Relaxed surfaces of BaCrO4 (I41/a)

Miller indices refer to the conventional cell with roughly a = 5.5 Å, c = 12.7 Å. A slab's termination, or an adsorbate's site, needn't be the most stable one. Unless it was free, the lattice is the bulk crystal's, which may come from another functional.

A (001) slab (4 Ba, 4 Cr and 16 O atoms), relaxed in r2SCAN:
24
Lattice="5.3317 0 0 0 5.3317 0 0 0 27.5623" pbc="T T F"
O 3.913 0.838 7.942
O 1.419 1.827 7.942
Cr 2.666 1.333 8.867
Ba 0 3.999 8.874
O 2.17 0.046 9.784
O 3.161 2.62 9.784
O 4.906 0.041 11.197
O 0.426 2.625 11.197
Cr 0 1.333 12.12
Ba 2.666 3.999 12.125
O 1.284 0.917 13.05
O 4.048 1.749 13.05
O 1.284 3.583 14.512
O 4.048 4.415 14.512
Ba 2.666 1.333 15.437
Cr 0 3.999 15.442
O 4.906 2.707 16.365
O 0.426 5.29 16.365
O 2.17 2.712 17.778
O 3.161 5.286 17.778
Ba 0 1.333 18.688
Cr 2.666 3.999 18.696
O 3.913 3.504 19.62
O 1.419 4.493 19.62
